Relaxed crystal structures

SrC2 (C2/c), relaxed in HSE06:
{"group": "C2/c", "cell": {"a": 7.048, "b": 4.455, "c": 7.708, "beta": 107.28}, "sites": [["Sr", "4e", 0, 0.1819, 0.25], ["C", "8f", 0.2216, 0.3541, 0.9441]]}

CaC2 (C2/c), relaxed in HSE06:
{"group": "C2/c", "cell": {"a": 6.618, "b": 4.177, "c": 7.31, "beta": 106.6}, "sites": [["Ca", "4e", 0, 0.18, 0.25], ["C", "8f", 0.2161, 0.3597, 0.9415]]}

Na2Al2Si3C5 (R3m), relaxed in HSE06:
{"group": "R3m", "cell": {"a": 3.244, "c": 46.574}, "sites": [["Na", "3a", 0, 0, 0.4284], ["Na", "3a", 0, 0, 0.5684], ["Al", "3a", 0, 0, 0.187], ["Al", "3a", 0, 0, 0.3283], ["Si", "3a", 0, 0, 0.0422], ["Si", "3a", 0, 0, 0.8154], ["Si", "3a", 0, 0, 0.9553], ["C", "3a", 0, 0, -0.0021], ["C", "3a", 0, 0, 0.7188], ["C", "3a", 0, 0, 0.1392], ["C", "3a", 0, 0, 0.8586], ["C", "3a", 0, 0, 0.2794]]}

NaAlSiC2 (P3m1), relaxed in HSE06:
{"group": "P3m1", "cell": {"a": 3.293, "c": 6.486}, "sites": [["Na", "1a", 0, 0, 0], ["C", "1b", "1/3", "2/3", 0.3012], ["Si", "1c", "2/3", "1/3", 0.373], ["Al", "1b", "1/3", "2/3", 0.6476], ["C", "1c", "2/3", "1/3", 0.6763]]}

Al3BC2 (P-3m1), relaxed in HSE06:
{"group": "P-3m1", "cell": {"a": 3.439, "c": 13.635}, "sites": [["B", "1a", 0, 0, 0], ["B", "1b", 0, 0, 0.5], ["Al", "2d", "1/3", "2/3", 0.0643], ["Al", "2c", 0, 0, 0.2111], ["Al", "2d", "1/3", "2/3", 0.359], ["C", "2d", "1/3", "2/3", 0.2114], ["C", "2c", 0, 0, 0.3947]]}

MgAl2C3 (P-3m1), relaxed in HSE06:
{"group": "P-3m1", "cell": {"a": 3.477, "c": 13.587}, "sites": [["C", "1a", 0, 0, 0], ["C", "1b", 0, 0, 0.5], ["Al", "2d", "1/3", "2/3", 0.0722], ["Al", "2c", 0, 0, 0.2359], ["Mg", "2d", "1/3", "2/3", 0.3757], ["C", "2d", "1/3", "2/3", 0.2133], ["C", "2c", 0, 0, 0.4035]]}

MgAl4C4 (R-3m), relaxed in HSE06:
{"group": "R-3m", "cell": {"a": 3.384, "c": 30.057}, "sites": [["Mg", "3a", 0, 0, 0], ["Al", "6c", 0, 0, 0.2086], ["Al", "6c", 0, 0, 0.4006], ["C", "6c", 0, 0, 0.2815], ["C", "6c", 0, 0, 0.4716]]}

B2C (P4/mbm), relaxed in HSE06:
{"group": "P4/mbm", "cell": {"a": 5.434, "c": 4.094}, "sites": [["C", "4g", 0.1434, 0.6434, 0], ["B", "4g", 0.345, 0.845, 0], ["B", "4f", 0, 0.5, 0.2973]]}

B2C (P4/mmm), relaxed in HSE06:
{"group": "P4/mmm", "cell": {"a": 4.094, "c": 3.618}, "sites": [["C", "2g", 0, 0, 0.2978], ["B", "4l", 0.2974, 0, 0]]}

B2C (Cm), relaxed in HSE06:
{"group": "Cm", "cell": {"a": 7.211, "b": 4.309, "c": 6.016, "beta": 113.9}, "sites": [["C", "2a", 0.164, 0, 0.112], ["B", "4b", 0.9713, 0.1969, 0.1235], ["B", "2a", 0.8199, 0, 0.8706], ["B", "4b", 0.0208, 0.1976, 0.8672], ["C", "2a", 0.3983, 0, 0.2283], ["B", "2a", 0.4891, 0, 0.4946], ["C", "2a", 0.5789, 0, 0.7555]]}

BC (C2/m), relaxed in HSE06:
{"group": "C2/m", "cell": {"a": 6.928, "b": 4.257, "c": 4.895, "beta": 121.68}, "sites": [["C", "4i", 0.1853, 0, 0.1502], ["B", "8j", 0.9926, 0.1992, 0.1697], ["C", "4i", 0.4411, 0, 0.3146]]}

YBC (Cmcm), relaxed in HSE06:
{"group": "Cmcm", "cell": {"a": 3.638, "b": 12.351, "c": 3.44}, "sites": [["Y", "4c", 0, 0.1477, 0.25], ["B", "4c", 0, 0.4595, 0.25], ["C", "4c", 0, 0.3408, 0.25]]}
